Relaxed surfaces of GaCSiN (R3m)

Miller indices refer to the conventional cell with roughly a = 3.1 Å, c = 15.1 Å. A slab's termination, or an adsorbate's site, needn't be the most stable one. Unless it was free, the lattice is the bulk crystal's, which may come from another functional.

A (11-20) slab (7 C, 7 Ga, 7 N and 7 Si atoms), relaxed in r2SCAN:
28
Lattice="5.4024 0 0 1.8008 5.1061 0 0 0 23.2973" pbc="T T F"
N 3.551 4.294 6.941
C 5.364 1.962 6.983
Ga 0.133 0.08 7.111
Si 3.767 2.658 7.242
C 2.653 1.955 8.529
Si 6.27 2.541 8.479
N 6.279 4.315 8.499
Ga 4.503 5.083 8.468
C 5.391 1.983 10.09
Si 3.591 2.541 10.108
N 3.586 4.32 10.076
Ga 7.184 5.084 10.09
C 2.675 1.969 11.649
Si 6.278 2.542 11.649
N 6.284 4.324 11.649
Ga 4.477 5.074 11.649
C 5.391 1.983 13.207
Si 3.591 2.541 13.189
N 3.586 4.32 13.221
Ga 7.184 5.084 13.207
C 2.653 1.955 14.768
Si 6.27 2.541 14.818
N 6.279 4.315 14.798
Ga 4.503 5.083 14.829
Si 3.767 2.658 16.056
Ga 0.133 0.08 16.186
C 5.364 1.962 16.314
N 3.551 4.294 16.356

A (01-18) slab (7 C, 7 Ga, 7 N and 7 Si atoms), relaxed in r2SCAN with the first 12 atoms held:
28
Lattice="3.1191 0 0 0 8.8294 0 0 0 23.4813" pbc="T T F"
N 0 1.051 10.094
Ga 1.56 2.225 10.193
Si 1.56 6.648 10.204
C 0 5.585 10.263
N 1.56 7.677 11.656
Ga 0 0.021 11.755
C 1.56 3.382 11.825
Si 0 4.444 11.766
N 0 5.473 13.218
Si 1.56 2.24 13.329
Ga 1.56 6.647 13.317
C 0 1.178 13.387
N 0 5.533 6.908
C 0 1.159 7.17
Ga 1.56 6.485 7.186
Si 1.56 1.977 7.369
N 1.56 3.301 8.483
Ga 0 4.489 8.523
Si 0 8.82 8.617
C 1.56 7.801 8.708
N 1.56 3.273 14.801
Si 0 0.057 14.934
Ga 0 4.43 14.922
C 1.56 7.859 14.975
Si 1.56 6.462 16.193
Ga 1.56 2.02 16.254
N 0 1.065 16.409
C 0 5.647 16.463

A (0001) slab (3 C, 3 Ga, 3 N and 3 Si atoms), relaxed in r2SCAN with the first 4 atoms held:
12
Lattice="3.1191 0 0 -1.5595 2.7012 0 0 0 27.258" pbc="T T F"
C 0 1.801 12.076
Si 0 0 12.643
N 0 0 14.422
Ga 1.56 0.9 15.182
C 0 0 7.121
Si 1.56 0.9 7.505
N 1.56 0.9 9.325
Ga 0 1.801 10.061
C 1.56 0.9 17.195
Si 0 1.801 17.751
N 0 1.801 19.543
Ga 0 0 20.337

A (01-15) slab (7 C, 7 Ga, 7 N and 7 Si atoms), relaxed in r2SCAN with the first 10 atoms held:
28
Lattice="3.1191 0 0 1.5595 6.8074 0 0 0 27.2739" pbc="T T F"
C 1.56 1.152 11.323
Ga 1.56 4.672 12.026
N 3.119 3.507 12.199
Si 1.56 0.386 13.048
C 1.56 6.173 13.349
Ga 3.119 2.886 14.052
N 1.56 1.721 14.226
Si 1.56 5.407 15.075
C 3.119 4.386 15.375
Ga 1.56 1.099 16.078
Si 3.117 5.543 7.243
C 1.558 4.714 7.285
N 1.558 0.338 7.991
Ga 3.118 1.481 7.989
Si 1.559 3.953 8.968
C 3.119 2.944 9.305
Ga 3.119 6.459 10.022
N 1.559 5.301 10.15
Si 3.119 2.172 11.042
N 1.56 6.736 16.223
Si 3.119 3.604 17.096
C 1.559 2.604 17.381
Ga 1.559 6.132 18.137
N 3.119 4.962 18.274
Si 1.559 1.803 19.215
C 3.119 0.876 19.274
Ga 3.119 4.031 19.97
N 1.559 3.17 20.36

A (01-15) slab (7 C, 7 Ga, 7 N and 7 Si atoms), relaxed in r2SCAN with the first 10 atoms held:
28
Lattice="3.1191 0 0 1.5595 6.8074 0 0 0 27.2739" pbc="T T F"
C 1.56 1.152 11.323
Ga 1.56 4.672 12.026
N 3.119 3.507 12.199
Si 1.56 0.386 13.048
C 1.56 6.173 13.349
Ga 3.119 2.886 14.052
N 1.56 1.721 14.226
Si 1.56 5.407 15.075
C 3.119 4.386 15.375
Ga 1.56 1.099 16.078
C 1.56 4.73 7.309
Si 3.119 5.567 7.319
Ga 3.119 1.542 7.854
N 1.559 0.337 8.021
Si 1.559 3.934 8.993
C 3.119 2.94 9.301
Ga 3.119 6.469 10.015
N 1.559 5.299 10.161
Si 3.119 2.173 11.033
N 1.559 6.735 16.229
Si 3.119 3.606 17.095
C 1.56 2.605 17.384
Ga 1.559 6.133 18.135
N 3.119 4.963 18.279
Si 1.559 1.808 19.216
C 3.119 0.878 19.276
Ga 3.119 4.031 19.97
N 1.559 3.17 20.364
